Relaxed surfaces of PbHg5Se6Cd12S12 (Cm)

Miller indices refer to the conventional cell with roughly a = 15.6 Å, b = 12.9 Å, c = 10.0 Å, beta = 105.3°. A slab's termination, or an adsorbate's site, needn't be the most stable one. Unless it was free, the lattice is the bulk crystal's, which may come from another functional.

A (010) slab (24 Cd, 10 Hg, 2 Pb, 24 S and 12 Se atoms), relaxed in r2SCAN+rVV10 with the first 24 atoms held:
72
Lattice="9.9973 0 0 4.0125 15.0401 0 0 0 25.1011" pbc="T T F"
Hg 4.098 0.909 11.493
Hg 8.295 1.702 11.493
Se 5.907 2.879 11.493
Se 10.154 3.644 11.493
Hg 8.706 5.901 11.493
Pb 2.893 6.431 11.493
Se 10.437 7.931 11.493
Se 4.74 8.652 11.493
Hg 3.366 10.953 11.493
Hg 7.617 11.623 11.493
Se 5.247 12.829 11.493
Se 9.409 13.627 11.493
S 8.596 0.301 13.636
S 7.934 10.264 13.64
Cd 4.944 14.343 13.608
S 2.71 1.103 13.653
S 7.368 6.132 13.669
Cd 6.211 8.401 13.683
Cd 10.265 9.313 13.721
S 11.993 11.163 13.65
Cd 10.894 13.458 13.681
Cd 1.549 3.349 13.76
Cd 5.655 4.262 13.751
S 3.31 5.137 13.957
S 5.92 2.787 7.149
S 10.069 3.583 7.166
S 10.502 7.884 7.175
S 4.8 8.666 7.167
S 5.214 12.932 7.192
S 9.459 13.609 7.2
Cd 2.837 7.283 7.628
Cd 4.654 0.808 7.825
Cd 8.188 2.163 7.814
Cd 9.324 5.828 7.814
Cd 4.011 10.894 7.822
Cd 7.498 12.279 7.812
S 3.284 5.198 8.927
Cd 1.541 3.364 9.18
Cd 5.604 4.227 9.174
Cd 10.217 9.304 9.22
S 7.334 6.113 9.34
Cd 6.173 8.382 9.252
S 7.88 10.303 9.319
S 12.008 11.133 9.333
Cd 10.862 13.406 9.268
Cd 4.93 14.288 9.28
S 8.583 0.253 9.392
S 2.684 1.1 9.359
Cd 7.555 11.78 15.648
S 5.236 12.842 15.637
Cd 4.174 0.84 15.735
Cd 8.334 1.708 15.748
S 5.961 2.686 15.728
S 9.983 3.642 15.71
Cd 8.854 5.929 15.745
S 10.584 7.817 15.742
S 4.677 8.601 15.692
Cd 3.561 10.893 15.66
S 9.372 13.609 15.703
Cd 2.91 6.747 15.904
Hg 1.887 3.247 17.345
Hg 5.419 4.586 17.323
Hg 6.626 8.29 17.335
Hg 10.12 9.791 17.337
Hg 11.343 13.384 17.292
Se 8.67 0.409 17.993
Se 2.846 0.97 17.997
Se 7.502 5.997 18.006
Se 7.752 10.523 17.975
Se 12.263 11.058 17.971
Se 3.126 5.382 18.152
Pb 5.016 13.904 18.155

A (111) slab (24 Cd, 10 Hg, 2 Pb, 24 S and 12 Se atoms), relaxed in r2SCAN+rVV10 with the first 24 atoms held:
72
Lattice="10.0752 0 0 -3.9402 15.0348 0 0 0 25.1211" pbc="T T F"
Se -1.955 8.619 11.307
Hg 5.557 0.453 11.435
Cd 5.071 4.556 11.424
Hg 0.884 5.514 11.377
Hg 6.261 10.529 11.408
Se 3.448 13.538 11.418
S 6.797 2.708 11.51
Se 2.658 3.539 11.462
S 2.137 7.75 11.453
Cd 0.457 9.645 11.485
S -2.526 12.744 11.501
Cd 5.864 14.641 11.56
Se 4.083 0.191 13.634
S -0.085 1.045 13.621
Cd 8.23 2.873 13.607
Se -0.56 5.19 13.612
S 5.042 5.869 13.561
Cd 3.482 7.845 13.597
S 0.698 11.048 13.588
Hg 3.045 12.114 13.632
Cd -1.077 12.874 13.591
Hg 2.23 2.139 13.681
Se 4.864 10.136 13.663
Pb 7.489 7.245 13.752
Pb 5.744 14.847 6.96
Se 2.219 7.775 7.142
S -2.114 8.494 7.148
Se 6.975 2.7 7.176
S 2.505 3.404 7.221
Se -2.455 12.785 7.167
S 3.459 13.488 7.217
Hg 4.824 3.935 7.762
Cd 1.327 5.482 7.831
Cd 6.703 10.502 7.84
Cd 6.039 0.384 7.863
Hg 0.148 9.147 7.857
Cd 7.639 7.047 9.18
Cd 3.083 12.055 9.231
Cd 2.239 2.029 9.331
S 5.337 5.976 9.342
S 4.051 0.196 9.362
S -0.072 0.984 9.437
S -0.651 5.205 9.351
Cd 3.619 7.869 9.366
S 4.763 10.153 9.377
S 0.71 11.11 9.404
Cd -1.08 12.954 9.393
Cd 8.306 2.909 9.46
S 6.819 2.747 15.707
Cd 4.972 4.519 15.709
S 2.126 7.765 15.727
S -2.514 12.788 15.679
S 3.397 13.634 15.672
Cd 5.76 14.605 15.688
Cd 5.622 0.51 15.795
S 2.599 3.559 15.776
Cd 0.938 5.52 15.81
Cd 0.425 9.673 15.75
Cd 6.383 10.551 15.878
S -1.917 8.75 16.106
Cd 2.202 1.609 17.296
Hg 8.845 3.054 17.32
Hg 4.176 8.13 17.297
Cd 3.008 11.762 17.276
Hg -0.508 13.116 17.283
Cd 7.662 6.688 17.421
S 4.213 0.331 17.879
S -0.453 5.293 17.907
Se 5.272 5.909 17.932
S 4.923 10.369 17.92
Se -0.148 0.838 17.984
Se 0.691 10.99 18.019

A (131) slab (36 Cd, 15 Hg, 3 Pb, 36 S and 18 Se atoms), relaxed in r2SCAN+rVV10 with the first 36 atoms held:
108
Lattice="12.702 0 0 -0.0905 20.5541 0 0 0 23.3482" pbc="T T F"
S 2.85 14.552 10.895
Hg 7.499 10.278 11.047
Se 7.551 14.485 11.006
Cd 2.999 17.062 11.029
S 3.203 0.749 11.095
Se 7.501 0.714 11.07
Cd 3.145 3.295 11.071
Hg 7.472 3.389 11.08
Se 7.426 7.623 11.096
S 11.651 7.601 11.113
S 3.136 7.65 11.112
Cd 3.096 10.187 11.079
S 11.588 14.502 11.137
Hg 7.438 17.15 11.064
Cd 11.638 10.147 11.166
Cd 11.591 17.039 11.178
Cd 11.662 3.359 11.261
S 11.712 0.851 11.466
Cd 1.066 6.748 12.228
Cd 0.961 13.585 12.236
S 1.11 4.216 12.291
Cd 9.578 6.732 12.292
S 1.031 11.049 12.297
Se 5.272 11.015 12.343
S 9.572 11.068 12.333
S 0.993 17.905 12.321
Cd 1.068 20.434 12.322
Se 5.28 4.193 12.356
S 9.548 4.202 12.367
Hg 5.221 6.881 12.384
Cd 9.6 13.6 12.392
Pb 5.12 13.9 12.425
Se 5.191 17.805 12.373
S 9.513 17.901 12.372
Hg 5.21 20.492 12.355
Cd 9.525 20.437 12.453
Se 1.272 0.593 6.99
S 9.359 0.694 7.047
Se 0.941 14.181 7.089
Se 1.101 7.341 7.236
S 9.448 14.309 7.245
S 9.473 7.459 7.328
S 5.301 0.664 7.357
S 5.259 7.471 7.401
S 5.214 14.362 7.396
Cd 9.423 2.94 7.931
Hg 1.316 16.504 7.927
Hg 1.059 2.903 7.967
Hg 1.037 9.727 8.036
Cd 9.472 9.774 8.038
Cd 9.42 16.609 8.014
Cd 5.283 2.964 8.086
Cd 5.259 9.776 8.115
Cd 5.28 16.662 8.126
Cd 7.377 6.781 8.545
Cd 3.099 13.585 8.525
Cd 7.363 13.617 8.463
Cd 7.335 20.529 8.466
Cd 3.244 0.014 8.624
Pb 11.594 0.093 8.61
S 7.386 4.202 8.63
Hg 11.584 6.946 8.59
S 7.372 11.034 8.586
Hg 11.512 13.892 8.638
Se 11.674 17.761 8.618
S 7.379 17.926 8.606
Se 11.599 4.146 8.72
S 3.181 4.166 8.688
Cd 3.23 6.75 8.699
S 3.161 11.01 8.674
Se 11.61 11.086 8.687
S 3.186 17.948 8.651
Se 1.036 7.561 14.745
S 9.548 7.56 14.702
Cd 9.446 10.147 14.735
Se 1.117 14.494 14.731
S 5.37 0.769 14.798
S 9.545 0.81 14.833
Se 1.169 0.881 14.805
Cd 9.487 3.409 14.8
Hg 1.113 3.706 14.823
S 5.33 7.654 14.831
Hg 1.139 10.31 14.801
S 9.52 14.442 14.785
Cd 9.442 17.043 14.8
Cd 5.329 3.36 14.909
Cd 5.314 10.248 14.922
Hg 1.066 17.294 14.866
Cd 5.288 17.035 14.994
Cd 7.428 6.381 15.297
S 5.348 14.484 15.341
Cd 3.261 6.393 15.404
Hg 11.672 13.167 15.381
Cd 3.191 20.1 15.442
Cd 7.389 20.1 15.375
Hg 11.618 20.122 15.402
Cd 7.471 13.215 15.522
Cd 3.224 13.214 15.58
S 3.243 4.079 16.123
S 7.429 4.093 16.075
Se 11.621 4.134 16.149
S 3.198 10.856 16.134
S 7.448 10.86 16.074
S 3.176 17.781 16.135
S 7.412 17.792 16.074
Se 11.601 10.771 16.162
Se 11.565 17.72 16.212
Pb 11.561 6.871 16.439

A (101) slab (36 Cd, 15 Hg, 3 Pb, 36 S and 18 Se atoms), relaxed in r2SCAN+rVV10 with the first 36 atoms held:
108
Lattice="12.796 0 0 0 20.5543 0 0 0 23.1565" pbc="T T F"
Se 0 4.234 10.939
S 4.238 4.272 10.941
S 8.558 4.272 10.941
Cd 4.283 6.801 10.868
Cd 8.513 6.801 10.868
S 4.241 11.137 10.877
S 8.555 11.137 10.877
Cd 4.17 13.669 10.874
Cd 8.626 13.669 10.874
S 4.222 17.971 10.922
S 8.574 17.971 10.922
Cd 4.14 20.507 10.943
Cd 8.656 20.507 10.943
Hg 0 0.1 11.02
Se 0 11.023 10.999
Hg 0 13.711 10.963
Se 0 17.966 10.965
Pb 0 7.119 11.101
Se 6.398 14.563 11.942
Hg 6.398 10.357 12.023
Se 6.398 0.793 12.07
Hg 6.398 3.468 12.09
Se 6.398 7.702 12.121
S 2.143 14.531 12.137
S 10.653 14.531 12.137
Hg 6.398 17.229 12.058
S 2.147 0.878 12.178
S 10.649 0.878 12.178
Cd 2.19 3.415 12.186
Cd 10.606 3.415 12.186
Cd 2.267 10.29 12.218
Cd 10.529 10.29 12.218
Cd 2.188 17.077 12.166
Cd 10.608 17.077 12.166
S 2.463 7.781 12.289
S 10.333 7.781 12.289
Pb 6.398 0.065 6.926
Se 6.398 10.94 7.109
Se 6.398 3.945 7.184
S 2.223 4.081 7.172
S 10.573 4.081 7.172
S 2.192 10.98 7.184
S 10.604 10.98 7.184
S 2.18 17.824 7.159
S 10.616 17.824 7.159
Se 6.398 17.897 7.196
Cd 2.211 6.429 7.78
Cd 10.585 6.429 7.78
Cd 2.201 13.312 7.85
Cd 10.595 13.312 7.85
Hg 6.398 6.348 7.926
Cd 2.148 20.135 7.886
Cd 10.648 20.135 7.886
Hg 6.398 13.318 7.958
Hg 0 3.684 8.212
Se 0 7.711 8.166
Hg 0 10.502 8.282
Hg 0 17.359 8.307
Se 0 14.569 8.437
S 4.264 0.751 8.531
S 8.532 0.751 8.531
Se 0 0.897 8.463
S 4.282 7.657 8.468
S 8.514 7.657 8.468
Cd 4.244 10.26 8.462
Cd 8.552 10.26 8.462
S 4.255 14.577 8.475
S 8.541 14.577 8.475
Cd 4.234 17.186 8.488
Cd 8.562 17.186 8.488
Cd 4.202 3.331 8.555
Cd 8.594 3.331 8.555
S 2.108 17.986 14.54
S 10.688 17.986 14.54
Cd 2.156 0.012 14.602
Cd 10.64 0.012 14.602
S 2.144 4.249 14.589
S 10.652 4.249 14.589
Se 6.398 4.314 14.628
Se 6.398 11.002 14.646
S 2.158 11.157 14.606
S 10.638 11.157 14.606
Cd 2.17 13.775 14.612
Cd 10.626 13.775 14.612
Se 6.398 17.952 14.638
Hg 6.398 0.203 14.717
Cd 2.247 6.832 14.66
Cd 10.549 6.832 14.66
Hg 6.398 7.11 14.785
Pb 6.398 13.908 14.852
Hg 0 9.899 15.093
Hg 0 3.006 15.156
Cd 4.233 3 15.203
Cd 8.563 3 15.203
Cd 4.148 9.796 15.242
Cd 8.648 9.796 15.242
Hg 0 16.7 15.154
Cd 4.16 16.784 15.302
Cd 8.636 16.784 15.302
S 4.224 0.677 15.886
S 8.572 0.677 15.886
Se 0 7.506 15.881
Se 0 0.636 15.99
S 4.25 7.511 16.032
S 8.546 7.511 16.032
Se 0 14.337 15.979
S 3.997 14.532 16.149
S 8.799 14.532 16.149

A (010) slab (48 Cd, 20 Hg, 4 Pb, 48 S and 24 Se atoms), relaxed in r2SCAN+rVV10:
144
Lattice="9.9973 0 0 -1.9722 30.0801 0 0 0 27.216" pbc="T T F"
Pb -1.021 29.062 6.834
Se 3.201 5.436 6.882
Se 2.858 1.052 7.107
Se 7.499 6.019 7.09
Se 7.8 10.491 7.14
Se 2.102 10.997 7.082
Se 6.568 30.063 7.169
Hg 1.925 3.316 7.756
Hg 5.412 4.497 7.787
Hg 6.558 8.259 7.797
Hg -0.01 9.421 7.89
Hg 0.657 12.622 8.169
Cd 8.474 1.595 9.102
Cd 2.988 6.732 9.137
S 5.084 12.974 9.202
S -0.045 17.861 9.218
Cd 4.307 0.77 9.272
S 6.077 2.659 9.328
Cd 8.818 5.815 9.346
S 4.028 18.634 9.278
S 4.504 22.951 9.297
S -1.194 23.729 9.285
S 3.526 28.63 9.253
S 0.033 3.605 9.416
S 4.645 8.671 9.418
Cd 3.579 10.985 9.353
Cd 7.21 11.735 9.413
S 0.622 7.684 9.499
S -0.696 27.924 9.46
S -0.889 13.649 9.629
Cd 6.836 22.355 9.733
Cd 3.327 20.901 9.924
Cd 8.519 16.083 9.975
Cd 2.193 17.183 9.967
Cd 7.942 25.925 9.969
Cd 1.652 27.311 9.999
S 7.269 20.213 10.954
S 3.389 5.146 11.079
Cd 5.699 4.131 11.344
Cd 5.504 18.413 11.284
Cd -0.388 19.331 11.251
Cd 4.923 28.635 11.303
S 8.62 0.399 11.432
S 2.809 1.082 11.405
Cd 1.629 3.322 11.358
S 7.352 6.094 11.429
Cd 0.188 9.319 11.422
S 7.807 10.252 11.4
S 1.965 11.151 11.398
Cd 4.891 14.143 11.362
Cd 0.135 23.456 11.409
Cd 4.24 24.384 11.35
Cd 6.117 8.299 11.469
S 2.55 15.268 11.522
S 6.581 16.115 11.497
S 1.336 21.185 11.451
S 1.886 25.312 11.496
S 5.98 26.248 11.456
Cd -1.055 29.472 11.459
Cd 0.82 13.39 11.606
Hg 4.075 0.856 13.608
Hg 8.345 1.675 13.608
Se 5.93 2.825 13.608
Se 0.233 3.668 13.608
Hg 8.662 5.831 13.608
Pb 2.747 6.256 13.608
Se 0.378 7.935 13.608
Se 4.586 8.517 13.608
Hg 3.275 10.829 13.608
Hg 7.433 11.435 13.608
Se 5.128 12.781 13.608
Se -0.829 13.595 13.608
Hg 8.07 16.037 13.608
Hg 2.31 16.778 13.608
Se -0.13 17.988 13.608
Se 4.152 18.728 13.608
Hg 2.706 21.053 13.608
Pb 6.927 21.317 13.608
Se 4.563 22.956 13.608
Se -1.369 23.633 13.608
Hg 7.338 26.073 13.608
Hg 1.717 26.78 13.608
Se -0.728 27.905 13.608
Se 3.542 28.679 13.608
Cd 0.82 13.39 15.61
Cd 6.117 8.299 15.747
S 2.55 15.268 15.694
S 6.581 16.115 15.719
S 1.886 25.312 15.72
S 8.62 0.399 15.784
S 2.809 1.082 15.811
S 7.352 6.094 15.787
Cd 0.188 9.319 15.794
S 7.807 10.252 15.816
S 1.965 11.151 15.818
S 1.336 21.185 15.765
Cd 0.135 23.456 15.807
S 5.98 26.248 15.76
Cd -1.055 29.472 15.757
Cd 1.629 3.322 15.858
Cd 5.699 4.131 15.872
Cd 4.891 14.143 15.854
Cd 5.504 18.413 15.932
Cd 4.24 24.384 15.866
Cd 4.923 28.635 15.913
Cd -0.388 19.331 15.965
S 3.389 5.146 16.137
S 7.269 20.213 16.262
Cd 8.519 16.083 17.241
Cd 2.193 17.183 17.249
Cd 7.942 25.925 17.247
Cd 1.652 27.311 17.217
Cd 3.327 20.901 17.292
Cd 6.836 22.355 17.483
S -0.889 13.649 17.587
S 0.622 7.684 17.717
S 0.033 3.605 17.8
S 4.645 8.671 17.798
Cd 7.21 11.735 17.803
S -0.696 27.924 17.756
Cd 4.307 0.77 17.944
S 6.077 2.659 17.888
Cd 8.818 5.815 17.87
Cd 3.579 10.985 17.863
S 4.028 18.634 17.938
S 4.504 22.951 17.919
S -1.194 23.729 17.931
S 5.084 12.974 18.014
S -0.045 17.861 17.998
S 3.526 28.63 17.962
Cd 8.474 1.595 18.114
Cd 2.988 6.732 18.078
Hg 0.657 12.622 19.047
Hg -0.01 9.421 19.326
Hg 5.412 4.497 19.429
Hg 6.558 8.259 19.419
Hg 1.925 3.316 19.46
Se 6.568 30.063 20.047
Se 2.858 1.052 20.109
Se 7.499 6.019 20.126
Se 7.8 10.491 20.076
Se 2.102 10.997 20.134
Se 3.201 5.436 20.334
Pb -1.021 29.062 20.382
